Relaxed surfaces of ScNbB4 (Immm)

Miller indices refer to the conventional cell with roughly a = 3.1 Å, b = 5.4 Å, c = 6.8 Å. A slab's termination, or an adsorbate's site, needn't be the most stable one. Unless it was free, the lattice is the bulk crystal's, which may come from another functional.

A (011) slab (16 B, 4 Nb and 4 Sc atoms), relaxed in r2SCAN with the first 10 atoms held:
24
Lattice="3.0998 0 0 1.5499 4.34 0 0 0 30.378" pbc="T T F"
Sc 3.1 2.044 12.021
B 1.55 3.926 12.373
B 1.55 2.829 13.767
Nb 1.55 0.384 14.13
B 3.1 2.28 14.492
B 3.1 1.183 15.886
Sc 1.55 3.065 16.239
B 1.55 0.608 16.591
B 3.1 3.851 17.985
Nb 3.1 1.406 18.348
B 1.55 3.588 7.624
Sc 1.55 1.032 7.678
B 3.1 2.98 8.149
B 3.1 1.814 9.515
Nb 1.55 3.7 9.937
B 1.55 1.259 10.235
B 1.55 0.163 11.672
B 1.55 3.303 18.697
B 1.55 2.209 20.117
Sc 3.1 4.082 20.426
B 3.1 1.634 20.817
B 3.1 0.49 22.37
Nb 1.55 2.404 22.466
B 3.1 4.188 22.831

A (112) slab (20 B, 5 Nb and 5 Sc atoms), relaxed in r2SCAN:
30
Lattice="4.6085 0 0 -2.0824 5.8374 0 0 0 24.0448" pbc="T T F"
B 0.765 0.303 7.566
B -0.333 3.156 7.596
Sc 2.057 4.031 7.683
Nb 3.14 1.138 7.917
B 0.799 1.935 8.061
B -0.268 4.845 8.055
B 0.829 5.218 9.526
B 1.859 2.324 9.552
Sc 0.606 0.216 9.931
Nb -0.446 3.135 9.965
B 1.862 3.965 10.229
B 2.902 1.043 10.251
B 3.956 1.405 11.679
B 2.898 4.325 11.679
Sc 1.644 2.235 12.022
Nb 0.603 5.153 12.022
B 0.39 0.144 12.366
B -0.668 3.064 12.366
B 1.426 0.505 13.816
B 0.386 3.426 13.794
Nb 3.734 1.334 14.08
Sc 2.682 4.253 14.114
B 1.429 2.146 14.493
B 0.376 5.089 14.519
B 2.489 2.534 15.984
B 1.474 5.461 15.989
Nb 0.148 3.331 16.127
Sc 1.231 0.439 16.361
B 3.622 1.313 16.449
B 2.523 4.166 16.479

A (102) slab (36 B, 9 Nb and 9 Sc atoms), relaxed in r2SCAN:
54
Lattice="5.3668 0 0 0 9.2183 0 0 0 24.087" pbc="T T F"
Sc 2.683 7.706 7.38
B 1.846 0.776 7.585
B 3.521 0.776 7.585
Nb 2.683 3.101 7.618
B 1.864 5.353 7.6
B 3.503 5.353 7.6
B 0.888 1.877 8.52
B 4.479 1.877 8.52
Sc 0 4.168 8.516
B 0.892 6.47 8.517
B 4.475 6.47 8.517
Nb 0 8.82 8.619
B 1.8 7.504 9.712
B 3.566 7.504 9.712
Sc 2.683 0.605 9.797
B 1.788 2.909 9.763
B 3.579 2.909 9.763
Nb 2.683 5.201 9.836
Nb 0 1.65 10.898
B 0.883 3.968 10.882
B 4.484 3.968 10.882
Sc 0 6.259 10.868
B 0.888 8.549 10.873
B 4.479 8.549 10.873
B 1.79 0.376 12.032
B 3.577 0.376 12.032
Sc 2.683 2.687 12.044
Nb 2.683 7.297 12.044
B 1.79 4.999 12.055
B 3.577 4.999 12.055
B 0.883 1.407 13.205
B 4.484 1.407 13.205
Nb 0 3.725 13.189
B 0.888 6.044 13.214
B 4.479 6.044 13.214
Sc 0 8.334 13.219
Nb 2.683 0.174 14.251
B 1.788 2.466 14.324
B 3.579 2.466 14.324
Sc 2.683 4.77 14.29
B 1.8 7.089 14.375
B 3.566 7.089 14.375
Nb 0 5.774 15.468
Sc 0 1.207 15.571
B 0.888 3.498 15.567
B 4.479 3.498 15.567
B 0.892 8.124 15.57
B 4.475 8.124 15.57
B 1.864 0.022 16.487
B 3.503 0.022 16.487
Nb 2.683 2.274 16.469
B 1.846 4.599 16.502
B 3.521 4.599 16.502
Sc 2.683 6.888 16.707

A (001) slab (40 B, 10 Nb and 10 Sc atoms), relaxed in r2SCAN with the first 32 atoms held:
60
Lattice="3.0998 0 0 0 10.7336 0 0 0 31.9553" pbc="T T F"
B 1.55 0.887 12.575
B 0 1.796 12.559
B 0 3.57 12.559
B 1.55 4.48 12.575
B 1.55 6.254 12.575
B 0 7.163 12.559
B 0 8.937 12.559
B 1.55 9.847 12.575
Sc 0 0 14.272
Nb 1.55 2.683 14.272
Sc 0 5.367 14.272
Nb 1.55 8.05 14.272
B 1.55 0.887 15.97
B 0 1.796 15.986
B 0 3.57 15.986
B 1.55 4.48 15.97
B 1.55 6.254 15.97
B 0 7.163 15.986
B 0 8.937 15.986
B 1.55 9.847 15.97
Nb 0 0 17.683
Sc 1.55 2.683 17.683
Nb 0 5.367 17.683
Sc 1.55 8.05 17.683
B 1.55 0.887 19.397
B 0 1.796 19.381
B 0 3.57 19.381
B 1.55 4.48 19.397
B 1.55 6.254 19.397
B 0 7.163 19.381
B 0 8.937 19.381
B 1.55 9.847 19.397
Sc 0 0.028 7.505
Nb 1.55 2.667 7.68
B 1.55 0.867 9.143
B 0 3.625 9.142
B 1.55 4.514 9.127
B 0 8.92 9.141
B 1.55 9.794 9.103
B 0 1.797 9.182
B 1.55 6.246 9.19
B 0 7.127 9.201
Sc 1.55 8.043 10.834
Nb 0 0.001 10.861
Sc 1.55 2.692 10.872
Nb 0 5.365 10.873
Sc 0 0.007 21.084
Nb 1.55 2.681 21.081
Sc 0 5.359 21.12
Nb 1.55 8.052 21.095
B 1.55 0.942 22.812
B 0 1.83 22.827
B 0 3.562 22.765
B 1.55 4.443 22.755
B 1.55 6.235 22.816
B 0 8.916 22.812
B 1.55 9.846 22.774
B 0 7.109 22.852
Nb 0 10.716 24.275
Sc 1.55 8.078 24.449
